Relaxed structures from a DFT study of these cases:
- MoCl5 adsorbed on a full inhibitor layer of butanethiol (bound by BuSH → C4H9S* + ½ H2; 6.1 per nm²) on bare Cu(111)
- the reaction [C4H9S]* + MoCl5 → Cl* + [C4H9S]MoCl4 at a full inhibitor layer of butanethiol (bound by BuSH → C4H9S* + ½ H2; 6.1 per nm²) on bare Cu(111)
- MoCl5 adsorbed on a full inhibitor layer of butanethiol (bound by BuSH → C4H9S* + ½ H2; 6.1 per nm²), less one molecule per cell, on bare Cu(111)
- the reaction [C4H9S]* + MoCl5 → Cl* + [C4H9S]MoCl4 at a full inhibitor layer of butanethiol (bound by BuSH → C4H9S* + ½ H2; 6.1 per nm²), less one molecule per cell, on bare Cu(111)
- the reaction MoCl5 → MoCl5* (between the inhibitors) at a full inhibitor layer of butanethiol (bound by BuSH → C4H9S* + ½ H2; 6.1 per nm²), less one molecule per cell, on bare Cu(111)
- the reaction MoCl5 → MoCl4* + Cl* at a full inhibitor layer of butanethiol (bound by BuSH → C4H9S* + ½ H2; 6.1 per nm²), less one molecule per cell, on bare Cu(111)

They can include metastable forms and reference structures, such as a clean host or a free molecule. Learned potentials proposed many of the starting structures, and made any amorphous part.

A slab (C32Cl5Cu108H72MoS8, net moment 2 μB), relaxed in r2SCAN+rVV10 with the first 54 atoms held:
226
Lattice="13.0813 0 0 -6.5407 11.3288 0 0 0 30" pbc="T T F"
Cu 2.907 0 6
Cu 7.267 0 6
Cu 11.628 0 6
Cu 0.727 1.259 6
Cu 5.087 1.259 6
Cu 9.448 1.259 6
Cu -1.454 2.518 6
Cu 2.907 2.518 6
Cu 7.267 2.518 6
Cu 0.727 3.776 6
Cu 5.087 3.776 6
Cu 9.448 3.776 6
Cu -1.454 5.035 6
Cu 2.907 5.035 6
Cu 7.267 5.035 6
Cu -3.634 6.294 6
Cu 0.727 6.294 6
Cu 5.087 6.294 6
Cu -1.454 7.553 6
Cu 2.907 7.553 6
Cu 7.267 7.553 6
Cu -3.634 8.811 6
Cu 0.727 8.811 6
Cu 5.087 8.811 6
Cu -5.814 10.07 6
Cu -1.453 10.07 6
Cu 2.907 10.07 6
Cu 1.454 0 8.056
Cu 5.814 0 8.056
Cu 10.174 0 8.056
Cu -0.727 1.259 8.056
Cu 3.634 1.259 8.056
Cu 7.994 1.259 8.056
Cu 1.454 2.518 8.056
Cu 5.814 2.518 8.056
Cu 10.174 2.518 8.056
Cu -0.727 3.776 8.056
Cu 3.634 3.776 8.056
Cu 7.994 3.776 8.056
Cu -2.907 5.035 8.056
Cu 1.454 5.035 8.056
Cu 5.814 5.035 8.056
Cu -0.727 6.294 8.056
Cu 3.634 6.294 8.056
Cu 7.994 6.294 8.056
Cu -2.907 7.553 8.056
Cu 1.454 7.553 8.056
Cu 5.814 7.553 8.056
Cu -5.087 8.811 8.056
Cu -0.727 8.811 8.056
Cu 3.634 8.811 8.056
Cu -2.907 10.07 8.056
Cu 1.454 10.07 8.056
Cu 5.814 10.07 8.056
Cu 6.515 1.247 10.107
Cu 10.883 1.246 10.124
Cu 2.164 1.254 10.146
Cu -0.002 2.503 10.087
Cu 4.355 2.515 10.112
Cu 8.718 2.509 10.105
Cu 6.533 3.748 10.105
Cu 2.183 3.772 10.125
Cu 10.892 3.758 10.083
Cu -0.027 5.023 10.113
Cu 4.341 5.024 10.122
Cu 8.712 5.02 10.114
Cu -2.18 6.29 10.083
Cu 2.192 6.301 10.131
Cu 6.536 6.288 10.097
Cu -0.001 7.536 10.072
Cu 4.363 7.527 10.103
Cu 8.726 7.529 10.077
Cu -2.188 8.799 10.129
Cu 2.17 8.792 10.115
Cu 6.547 8.805 10.101
Cu -4.356 10.076 10.087
Cu -0.011 10.056 10.081
Cu 4.361 10.062 10.087
Cu -2.182 11.312 10.108
Cu 2.177 11.319 10.089
Cu 6.54 11.319 10.109
Cu 7.261 2.519 12.142
Cu -1.449 2.563 12.104
Cu 9.465 3.706 12.144
Cu 0.712 3.792 12.125
Cu 7.316 5.002 12.11
Cu -3.603 6.335 12.12
Cu 0.718 6.265 12.107
Cu 5.089 6.281 12.14
Cu -1.432 7.48 12.13
Cu 7.294 7.469 12.116
Cu -3.623 8.803 12.121
Cu 0.734 8.768 12.127
Cu 5.164 8.767 12.096
Cu -5.793 10.122 12.13
Cu 2.857 10.089 12.096
Cu 5.062 11.235 12.142
Cu 0.695 11.262 12.085
Cu 9.473 1.233 12.181
Cu 0.728 1.28 12.202
Cu 5.1 1.267 12.16
Cu 2.875 2.6 12.175
Cu 5.067 3.762 12.151
Cu -1.456 5.019 12.171
Cu 2.874 5.055 12.212
Cu 2.922 7.548 12.213
Cu -1.458 10.095 12.166
Cu -3.636 11.276 12.152
S 3.61 1.204 13.873
S 12.217 1.152 13.872
S 7.966 1.295 13.892
S 9.96 5.059 13.912
S 7.928 8.746 13.859
S -0.722 8.809 13.893
S 3.854 8.904 13.873
Cl 5.964 4.993 14
Cl 2.533 5.822 14.514
H -3.368 7.653 15.045
H -1.171 4.311 15.126
H -1.351 6.075 15.195
H 0.751 10.139 15.237
H 5.126 0.035 15.317
H 9.633 2.268 15.312
C -1.881 5.122 15.29
H 1.232 8.427 15.259
H 5.733 8.431 15.284
C -3.984 8.525 15.275
C 0.389 9.114 15.349
H -3.343 9.409 15.274
H 6.001 10.611 15.326
C 12.77 0.342 15.443
C 8.552 2.157 15.424
H 8.089 3.147 15.41
Cl 1.174 3.156 15.398
H 4.501 7.161 15.394
C 4.665 8.238 15.404
H 0.772 0.47 15.479
C 4.489 0.909 15.479
H 5.12 1.789 15.624
H -3.726 11.241 16.404
H -1.38 9.36 16.532
H 8.652 0.375 16.62
C 3.521 0.719 16.635
H -0.928 2.049 16.593
C -2.598 4.985 16.622
H 7.752 7.438 16.55
C -4.741 8.364 16.578
H 3 8.731 16.644
C -0.394 8.898 16.63
C 4.079 8.89 16.637
H 4.24 9.971 16.604
H 11.029 0.697 16.655
C 12.093 0.958 16.652
H 7.099 1.192 16.672
C 8.181 1.365 16.661
H 9.971 4.022 16.654
Mo 2.341 4.654 16.677
H 9.699 5.747 16.7
H 7.625 9.188 16.69
H 2.921 1.621 16.769
H -0.573 7.828 16.762
S 4.556 4.381 17.008
H -3.031 7.591 17.649
H -0.863 4.316 17.704
Cl 1.672 6.594 17.652
C -1.634 5.088 17.798
H -1.1 6.041 17.751
C -3.795 8.365 17.774
H 1.376 9.19 17.824
H -3.256 9.314 17.787
H 0.299 10.557 17.802
H -1.771 10.765 17.806
C 4.265 0.391 17.927
C 12.763 0.501 17.946
H 0.739 0.781 17.899
C 8.598 2.08 17.943
H 9.682 2.231 17.93
H 4.513 7.233 17.926
C 4.681 8.314 17.915
H 5.766 8.46 17.903
C 0.32 9.467 17.855
H 8.155 3.084 17.958
H 6.184 10.736 18.015
H 5.064 1.123 18.074
H 5.901 3.194 18.545
Cl 1.676 3.53 18.655
C 4.91 3.643 18.659
H 4.177 2.859 18.805
H -3.953 10.915 19.046
H -0.865 2.216 19.141
H 6.129 6.19 19.058
H 8.073 7.192 19.125
C -4.518 8.166 19.096
H 4.152 10.032 19.13
C 3.374 0.336 19.161
H 8.657 0.322 19.214
C 12.138 1.128 19.184
C 8.21 1.32 19.204
C -2.319 4.961 19.151
C 4.087 8.942 19.169
H 7.792 8.928 19.246
C -0.285 8.996 19.172
H -1.342 9.26 19.248
H 11.081 0.866 19.276
H 7.127 1.19 19.276
H 2.878 1.289 19.345
H 10.266 3.994 19.258
H -3.077 5.738 19.284
H -0.208 7.911 19.269
H 3.034 8.671 19.279
C 4.894 4.61 19.829
H 7.024 4.898 19.838
H 3.975 5.204 19.807
C 6.117 5.511 19.916
H -3.827 8.221 19.941
H 3.955 0.072 20.048
H -1.594 5.054 19.962
H 0.231 9.445 20.024
H -0.438 0.796 20.093
H 8.545 1.846 20.101
H 4.611 8.613 20.067
H 4.838 3.998 20.739
C 6.146 6.3 21.219
H 5.231 6.883 21.342
H 6.992 6.988 21.26
H 6.221 5.626 22.075

A slab (C32Cu108H72S8), relaxed in r2SCAN+rVV10 with the first 54 atoms held:
220
Lattice="13.0813 0 0 -6.5407 11.3288 0 0 0 27.5" pbc="T T F"
Cu 2.907 0 6
Cu 7.267 0 6
Cu 11.628 0 6
Cu 0.727 1.259 6
Cu 5.087 1.259 6
Cu 9.448 1.259 6
Cu -1.454 2.518 6
Cu 2.907 2.518 6
Cu 7.267 2.518 6
Cu 0.727 3.776 6
Cu 5.087 3.776 6
Cu 9.448 3.776 6
Cu -1.454 5.035 6
Cu 2.907 5.035 6
Cu 7.267 5.035 6
Cu -3.634 6.294 6
Cu 0.727 6.294 6
Cu 5.087 6.294 6
Cu -1.454 7.553 6
Cu 2.907 7.553 6
Cu 7.267 7.553 6
Cu -3.634 8.811 6
Cu 0.727 8.811 6
Cu 5.087 8.811 6
Cu -5.814 10.07 6
Cu -1.453 10.07 6
Cu 2.907 10.07 6
Cu 1.454 0 8.055
Cu 5.814 0 8.055
Cu 10.174 0 8.055
Cu -0.727 1.259 8.055
Cu 3.634 1.259 8.055
Cu 7.994 1.259 8.055
Cu 1.454 2.518 8.055
Cu 5.814 2.518 8.055
Cu 10.174 2.518 8.055
Cu -0.727 3.776 8.055
Cu 3.634 3.776 8.055
Cu 7.994 3.776 8.055
Cu -2.907 5.035 8.055
Cu 1.454 5.035 8.055
Cu 5.814 5.035 8.055
Cu -0.727 6.294 8.055
Cu 3.634 6.294 8.055
Cu 7.994 6.294 8.055
Cu -2.907 7.553 8.055
Cu 1.454 7.553 8.055
Cu 5.814 7.553 8.055
Cu -5.087 8.811 8.055
Cu -0.727 8.811 8.055
Cu 3.634 8.811 8.055
Cu -2.907 10.07 8.055
Cu 1.454 10.07 8.055
Cu 5.814 10.07 8.055
Cu 2.18 1.248 10.137
Cu 6.521 1.242 10.142
Cu 10.88 1.239 10.118
Cu -0.003 2.501 10.078
Cu 4.36 2.512 10.095
Cu 8.721 2.517 10.106
Cu 6.547 3.748 10.094
Cu 2.184 3.754 10.089
Cu 10.887 3.758 10.078
Cu -0.029 5.023 10.093
Cu 4.349 5.037 10.082
Cu 8.705 5.022 10.132
Cu -2.186 6.291 10.093
Cu 2.185 6.314 10.105
Cu 6.526 6.285 10.113
Cu -0.005 7.539 10.077
Cu 4.361 7.538 10.133
Cu 8.723 7.522 10.097
Cu -2.193 8.797 10.133
Cu 2.164 8.798 10.123
Cu 6.534 8.803 10.132
Cu -4.357 10.069 10.1
Cu 0.004 10.062 10.104
Cu 4.37 10.069 10.122
Cu -2.176 11.31 10.104
Cu 2.173 11.315 10.086
Cu 6.542 11.318 10.112
Cu -1.458 2.537 12.083
Cu 0.732 3.792 12.102
Cu 5.089 3.798 12.091
Cu -1.442 4.996 12.14
Cu 2.875 5.044 12.108
Cu 0.734 6.242 12.104
Cu -1.431 7.456 12.14
Cu 7.281 7.454 12.122
Cu -3.626 8.789 12.146
Cu -5.803 10.132 12.139
Cu -1.445 10.098 12.141
Cu 2.873 10.081 12.099
Cu 9.436 1.235 12.151
Cu 0.787 1.299 12.158
Cu 5.072 1.288 12.178
Cu 7.267 2.534 12.157
Cu 2.918 2.62 12.172
Cu 9.479 3.713 12.174
Cu 7.3 4.972 12.156
Cu -3.596 6.293 12.164
Cu 5.03 6.268 12.19
Cu 2.865 7.507 12.23
Cu 0.711 8.761 12.155
Cu 5.131 8.792 12.174
Cu -3.61 11.275 12.16
Cu 0.718 11.258 12.159
Cu 5.077 11.306 12.187
S -0.614 1.198 13.912
S 7.91 1.192 13.942
S -0.845 8.717 13.914
S 7.895 8.747 13.867
S 3.711 8.783 13.935
S 3.521 1.174 13.955
S 9.969 4.986 14.005
S 6.13 5.488 14.002
H 5.819 3.209 14.695
H -1.057 4.012 14.868
H 4.314 4.135 14.864
C 5.392 4.152 15.041
H -1.038 5.786 14.97
H 9.857 0.309 15.077
C -1.646 4.892 15.14
H 0.911 7.604 15.152
H -3.437 7.723 15.159
H -1.596 11.039 15.224
H -5.513 11.304 15.174
C 9.137 1.092 15.329
H 5.486 1.381 15.349
H 9.659 2.054 15.338
H 5.264 7.617 15.344
C 0.321 8.507 15.338
C -4.095 8.574 15.35
H 0.997 9.365 15.315
C -0.002 0.27 15.387
C 4.607 0.737 15.389
H -3.485 9.481 15.384
H 3.636 6.935 15.476
C 4.209 7.866 15.468
H 5.925 10.697 15.452
H 7.674 3.498 16.35
H 7.69 5.232 16.315
H 0.602 1.967 16.541
C 5.722 4.385 16.505
C 8.428 0.812 16.642
C -0.104 1.133 16.628
C -2.145 4.807 16.573
H 7.633 7.438 16.57
H -1.133 7.551 16.596
C -0.478 8.429 16.626
C 8.168 8.394 16.615
H 1.437 11.142 16.608
H 3.033 0.177 16.736
C 3.855 0.901 16.696
H 11.976 1.576 16.686
H 3.389 1.894 16.73
H 10.3 3.92 16.677
C 3.963 8.69 16.715
H 7.404 9.176 16.675
H -1.146 9.295 16.687
H 4.533 9.624 16.653
H 7.597 1.513 16.769
C 7.215 4.38 16.81
H 5.283 5.333 16.838
H -2.794 5.666 16.784
H 2.909 8.978 16.773
H 5.228 3.595 17.087
H -0.371 3.893 17.378
H -0.387 5.638 17.504
C -1.018 4.747 17.599
H 10.193 0.218 17.725
C 9.361 0.921 17.844
H 1.079 7.523 17.815
H -3.291 7.643 17.82
H -1.259 11.091 17.846
C 0.175 0.345 17.903
C 4.763 0.725 17.911
H 5.55 1.486 17.881
H 9.805 1.925 17.857
H 5.43 7.679 17.92
C -4.034 8.448 17.863
C 0.399 8.382 17.872
H 1.038 9.271 17.889
H -3.46 9.383 17.853
H 6.041 10.81 17.943
H -5.353 11.261 17.864
H 3.827 6.976 18.009
C 4.365 7.931 17.978
C 7.486 4.412 18.305
H 8.555 4.449 18.528
H 7.071 3.528 18.799
H 7.017 5.286 18.765
C -1.552 4.637 19.021
H 0.671 2.051 19.145
C 8.648 0.664 19.165
C 4.006 0.819 19.228
C 0.007 1.183 19.161
H 12.063 1.554 19.247
H -2.123 3.714 19.152
H -1.044 7.427 19.179
H 7.707 7.403 19.209
C -0.415 8.319 19.157
C 8.254 8.347 19.158
H -1.074 9.187 19.246
H 7.523 9.156 19.235
H 4.597 9.681 19.248
H 1.663 10.995 19.187
H 3.239 0.043 19.301
H 7.841 1.385 19.32
H 3.504 1.786 19.32
H -2.223 5.469 19.255
C 4.086 8.714 19.254
H 3.017 8.912 19.365
H -0.748 4.637 19.759
H 9.332 0.74 20.013
H 0.228 8.296 20.04
H -4.173 8.4 20.031
H 0.232 0.607 20.061
H 4.676 0.707 20.083
H 4.419 8.168 20.139

A slab (C28ClCu108H63S7), relaxed in r2SCAN+rVV10 with the first 54 atoms held:
207
Lattice="13.0813 0 0 -6.5407 11.3288 0 0 0 30" pbc="T T F"
Cu 2.907 0 6
Cu 7.267 0 6
Cu 11.628 0 6
Cu 0.727 1.259 6
Cu 5.087 1.259 6
Cu 9.448 1.259 6
Cu -1.454 2.518 6
Cu 2.907 2.518 6
Cu 7.267 2.518 6
Cu 0.727 3.776 6
Cu 5.087 3.776 6
Cu 9.448 3.776 6
Cu -1.454 5.035 6
Cu 2.907 5.035 6
Cu 7.267 5.035 6
Cu -3.634 6.294 6
Cu 0.727 6.294 6
Cu 5.087 6.294 6
Cu -1.454 7.553 6
Cu 2.907 7.553 6
Cu 7.267 7.553 6
Cu -3.634 8.811 6
Cu 0.727 8.811 6
Cu 5.087 8.811 6
Cu -5.814 10.07 6
Cu -1.453 10.07 6
Cu 2.907 10.07 6
Cu 1.454 0 8.056
Cu 5.814 0 8.056
Cu 10.174 0 8.056
Cu -0.727 1.259 8.056
Cu 3.634 1.259 8.056
Cu 7.994 1.259 8.056
Cu 1.454 2.518 8.056
Cu 5.814 2.518 8.056
Cu 10.174 2.518 8.056
Cu -0.727 3.776 8.056
Cu 3.634 3.776 8.056
Cu 7.994 3.776 8.056
Cu -2.907 5.035 8.056
Cu 1.454 5.035 8.056
Cu 5.814 5.035 8.056
Cu -0.727 6.294 8.056
Cu 3.634 6.294 8.056
Cu 7.994 6.294 8.056
Cu -2.907 7.553 8.056
Cu 1.454 7.553 8.056
Cu 5.814 7.553 8.056
Cu -5.087 8.811 8.056
Cu -0.727 8.811 8.056
Cu 3.634 8.811 8.056
Cu -2.907 10.07 8.056
Cu 1.454 10.07 8.056
Cu 5.814 10.07 8.056
Cu 6.534 1.246 10.133
Cu 10.89 1.247 10.139
Cu 2.173 1.254 10.127
Cu 0 2.518 10.1
Cu 4.37 2.525 10.112
Cu 8.729 2.516 10.117
Cu 2.182 3.757 10.114
Cu 6.535 3.752 10.105
Cu 10.896 3.761 10.11
Cu -0.029 5.019 10.121
Cu 4.347 5.021 10.128
Cu 8.72 5.016 10.106
Cu -2.183 6.3 10.104
Cu 2.168 6.273 10.083
Cu 6.528 6.309 10.113
Cu -0.012 7.515 10.1
Cu 4.366 7.513 10.097
Cu 8.7 7.53 10.088
Cu -2.178 8.802 10.108
Cu 2.147 8.798 10.079
Cu 6.535 8.806 10.1
Cu -4.379 10.075 10.102
Cu -0.008 10.069 10.092
Cu 4.365 10.068 10.089
Cu -2.175 11.31 10.101
Cu 2.177 11.321 10.074
Cu 6.541 11.305 10.116
Cu 0.732 1.24 12.141
Cu 5.104 1.256 12.144
Cu -1.467 2.563 12.136
Cu 2.911 2.575 12.147
Cu 0.708 3.754 12.143
Cu 2.905 5.062 12.137
Cu 7.273 5.058 12.075
Cu -3.654 6.346 12.117
Cu 0.73 6.291 12.145
Cu 2.898 7.561 12.079
Cu -3.622 8.789 12.067
Cu 0.731 8.766 12.115
Cu 5.044 8.773 12.096
Cu 2.905 10.01 12.08
Cu -3.633 11.237 12.132
Cu 0.75 11.235 12.128
Cu 9.434 1.214 12.164
Cu 7.27 2.578 12.156
Cu 9.438 3.744 12.194
Cu 5.115 3.785 12.201
Cu -1.462 5.054 12.156
Cu 5.07 6.326 12.226
Cu -1.438 7.522 12.199
Cu 7.266 7.545 12.201
Cu -1.431 10.082 12.178
Cu 7.267 10.051 12.203
Cu 5.046 11.206 12.171
S 7.838 1.227 13.898
S 12.27 1.233 13.855
S 3.553 1.253 13.858
S -2.878 4.987 13.948
S -0.828 8.829 14.017
Cl 1.44 4.947 14.07
S 5.133 5.036 14.097
S 7.174 8.79 14.099
H 7.39 5.848 14.472
H -3.625 9.495 14.525
H 1.431 9.558 14.565
H 7.228 4.137 14.893
H -3.857 7.784 14.913
H 1.197 7.832 14.901
H -1.136 3.696 14.992
C 6.752 5.118 14.978
C -4.298 8.781 15.009
C 0.75 8.825 15.006
H 9.714 2.066 15.144
H 5.327 2.26 15.12
H 1.005 0.427 15.195
H 9.496 0.336 15.403
C 0.274 1.221 15.355
C 8.975 1.295 15.359
C 4.615 1.466 15.355
H 0.8 2.18 15.358
C -1.893 4.373 15.389
H 5.161 0.526 15.471
H -0.638 6.105 15.586
H 10.484 3.799 15.995
C -1.266 5.472 16.219
H 3.246 2.752 16.378
C 6.56 5.526 16.427
H 7.616 2.52 16.475
H 6.082 6.512 16.46
C -4.495 9.162 16.465
C 0.467 9.159 16.458
H -4.978 10.142 16.519
H -0.053 10.122 16.516
H 12.037 0.029 16.554
C -0.556 1.009 16.607
C 8.179 1.59 16.617
C 3.771 1.808 16.566
H 11.726 1.755 16.642
H -2.047 6.114 16.642
H 8.571 6.252 16.649
H 3.003 1.04 16.711
H -2.487 9.884 16.674
H 7.43 0.805 16.772
H 0.33 4.209 16.886
H 5.874 4.829 16.925
H -0.214 8.415 16.884
H 7.903 8.456 16.948
H 2.409 9.992 16.856
H 8.368 4.586 17.132
H -2.689 8.216 17.142
C 7.891 5.572 17.174
H 2.299 8.278 17.177
C -3.161 9.202 17.204
C -0.434 4.85 17.339
C 1.753 9.222 17.278
H 5.443 2.628 17.642
H 9.821 2.476 17.692
H 0.933 6.491 17.658
C 4.621 1.928 17.827
H 1.074 0.363 17.856
C 0.274 1.108 17.884
C 9.053 1.713 17.861
H 0.767 2.084 17.921
H -1.074 4.192 17.941
H 9.592 0.774 18.025
H 5.089 0.959 18.04
C 0.234 5.881 18.234
C 7.733 6.008 18.624
H -0.504 6.551 18.684
H 7.297 7.008 18.687
C 1.482 9.516 18.746
C -3.287 9.625 18.66
H -3.685 10.639 18.744
H 3.359 3.368 18.841
H 0.918 10.446 18.857
C 3.815 2.393 19.032
H 7.751 3.043 18.97
H 0.795 5.408 19.043
C 12.518 0.902 19.139
C 8.249 2.079 19.101
H 8.692 6.027 19.147
H 5.466 11.265 19.117
H 11.754 1.678 19.234
H 7.068 5.331 19.168
H 0.891 8.718 19.201
H -3.957 8.961 19.21
H -2.316 9.612 19.161
H 7.474 1.337 19.305
H 3.009 1.692 19.261
H 2.407 9.617 19.317
H 4.442 2.483 19.921
H 0.056 0.93 20.038
H 8.886 2.149 19.985
